Relaxed structures: Pt(111) on InTaO4(−111) (wolframite structure)

The metal film is strained to fit the substrate, and the learned potential PET-MAD placed it. DFT then relaxed the substrate's upper half and the film's two nearest planes, with the rest of the film rigid.

The substrate's slab alone (18 In, 72 O and 18 Ta atoms), relaxed in r2SCAN+rVV10:
108
Lattice="3.2607 6.7885 0 -17.6926 6.7885 0 0 0 27.7351" pbc="T T F"
O -11.485 6.202 5.5
O -4.501 6.202 5.5
O 2.484 6.202 5.5
O -15.77 6.276 5.597
O -8.785 6.276 5.597
O -1.801 6.276 5.597
O -2.686 1.535 5.775
O -13.394 8.324 5.775
O -6.409 8.324 5.775
O 0.225 1.997 6.345
O -4.482 3.676 6.33
In -15.382 8.243 6.328
In -8.397 8.243 6.328
In -1.413 8.243 6.328
O -10.483 8.785 6.345
O -3.498 8.785 6.345
O -15.191 10.464 6.33
O -8.206 10.464 6.33
Ta -10.026 5.149 6.405
Ta -3.041 5.149 6.405
Ta -13.749 11.937 6.405
Ta -1.288 0.797 6.675
Ta -11.996 7.585 6.675
Ta -5.012 7.585 6.675
In -6.489 4.12 6.86
In 0.495 4.12 6.86
In -10.213 10.909 6.86
O -8.604 4.07 7.223
O -1.62 4.07 7.223
O -12.328 10.859 7.223
O -13.301 6.115 7.552
O -6.317 6.115 7.552
O 0.667 6.115 7.552
O -10.498 6.26 7.814
O -3.514 6.26 7.814
O -14.222 13.048 7.814
O -15.159 8.063 8.457
O -8.175 8.063 8.457
O -1.19 8.063 8.457
O -1.658 1.378 8.598
O -12.366 8.167 8.598
O -5.382 8.167 8.598
O -6.291 3.434 8.888
O 0.694 3.434 8.888
O -10.014 10.223 8.888
In -8.378 3.337 9.397
In -1.394 3.337 9.397
Ta -13.733 6.75 9.385
Ta -6.748 6.75 9.385
Ta 0.236 6.75 9.385
In -12.102 10.125 9.397
O -3.477 3.83 9.545
O -14.186 10.619 9.545
O -7.201 10.619 9.545
O -8.157 5.529 9.686
O -1.172 5.528 9.686
O -11.88 12.317 9.686
Ta -4.892 2.583 9.867
In -10.225 6.032 9.924
In -3.24 6.031 9.924
Ta -15.6 9.372 9.867
Ta -8.616 9.372 9.867
In -13.948 12.82 9.924
O -12.33 5.938 10.365
O -5.346 5.938 10.365
O 1.639 5.938 10.365
O -16.968 7.993 10.664
O -9.984 7.993 10.664
O -2.999 7.993 10.664
O -14.181 8.077 10.789
O -7.196 8.077 10.789
O -0.212 8.077 10.789
O -1.142 3.112 11.434
O -11.85 9.901 11.434
O -4.866 9.901 11.434
O -5.324 3.248 11.702
O -16.032 10.036 11.702
O -9.048 10.036 11.702
O -10.027 5.3 12.046
O -3.043 5.3 12.046
O -13.751 12.088 12.046
In -12.15 5.242 12.388
In -5.166 5.242 12.388
In 1.819 5.242 12.388
Ta 0.354 1.788 12.589
Ta -10.354 8.577 12.589
Ta -3.37 8.577 12.589
Ta -8.602 4.211 12.848
Ta -1.618 4.211 12.848
Ta -12.326 10.999 12.848
O -1.159 0.582 12.905
O -14.151 5.691 12.922
O -7.167 5.691 12.922
O -0.182 5.691 12.922
O -11.867 7.371 12.905
O -4.883 7.371 12.905
In -13.954 7.908 12.918
In -6.97 7.908 12.918
In 0.015 7.908 12.918
O -15.942 7.833 13.482
O -8.957 7.833 13.482
O -1.973 7.833 13.482
O -2.859 3.083 13.651
O -13.567 9.872 13.651
O -6.583 9.872 13.651
O -7.143 3.169 13.762
O -0.159 3.169 13.762
O -10.867 9.958 13.762

The strained film alone (80 Pt atoms), relaxed in r2SCAN+rVV10:
80
Lattice="3.2607 6.7885 0 -17.6926 6.7885 0 0 0 27.7351" pbc="T T F"
Pt -1.762 2.569 16.093
Pt -4.579 3.248 16.093
Pt -7.396 3.927 16.093
Pt -10.213 4.606 16.093
Pt 0.264 4.606 16.093
Pt -13.03 5.285 16.093
Pt -2.553 5.285 16.093
Pt -5.37 5.964 16.093
Pt -8.187 6.642 16.093
Pt 2.29 6.642 16.093
Pt -11.004 7.321 16.093
Pt -0.527 7.321 16.093
Pt -13.821 8 16.093
Pt -3.344 8 16.093
Pt -16.638 8.679 16.093
Pt -6.161 8.679 16.093
Pt -8.978 9.358 16.093
Pt -11.795 10.037 16.093
Pt -14.612 10.716 16.093
Pt -12.586 12.752 16.093
Pt -0.52 1.468 18.273
Pt -3.337 2.147 18.273
Pt -6.154 2.825 18.273
Pt -8.971 3.504 18.273
Pt 1.505 3.504 18.273
Pt -1.312 4.183 18.273
Pt -4.128 4.862 18.273
Pt -6.945 5.541 18.273
Pt -9.762 6.22 18.273
Pt 0.714 6.22 18.273
Pt -12.579 6.899 18.273
Pt -2.103 6.899 18.273
Pt -15.396 7.577 18.273
Pt -4.919 7.577 18.273
Pt -7.736 8.256 18.273
Pt -10.553 8.935 18.273
Pt -13.37 9.614 18.273
Pt -8.527 10.972 18.273
Pt -11.344 11.651 18.273
Pt -14.161 12.329 18.273
Pt -2.107 1.036 20.404
Pt -0.081 3.072 20.404
Pt -2.898 3.751 20.404
Pt -5.715 4.43 20.404
Pt -8.531 5.109 20.404
Pt 1.945 5.109 20.404
Pt -11.348 5.788 20.404
Pt -0.872 5.788 20.404
Pt -14.165 6.467 20.404
Pt -3.689 6.467 20.404
Pt -16.982 7.146 20.404
Pt -6.506 7.146 20.404
Pt -9.323 7.824 20.404
Pt -12.139 8.503 20.404
Pt -1.663 8.503 20.404
Pt -14.956 9.182 20.404
Pt -4.48 9.182 20.404
Pt -7.297 9.861 20.404
Pt -10.114 10.54 20.404
Pt -12.931 11.219 20.404
Pt -1.695 2.62 22.671
Pt -4.512 3.299 22.671
Pt -7.329 3.978 22.671
Pt -10.146 4.657 22.671
Pt 0.331 4.656 22.671
Pt -12.963 5.335 22.671
Pt -2.486 5.335 22.671
Pt -5.303 6.014 22.671
Pt -8.12 6.693 22.671
Pt 2.357 6.693 22.671
Pt -10.937 7.372 22.671
Pt -0.46 7.372 22.671
Pt -13.754 8.051 22.671
Pt -3.277 8.051 22.671
Pt -16.571 8.73 22.671
Pt -6.094 8.73 22.671
Pt -8.911 9.408 22.671
Pt -11.728 10.087 22.671
Pt -14.545 10.766 22.671
Pt -12.519 12.803 22.671
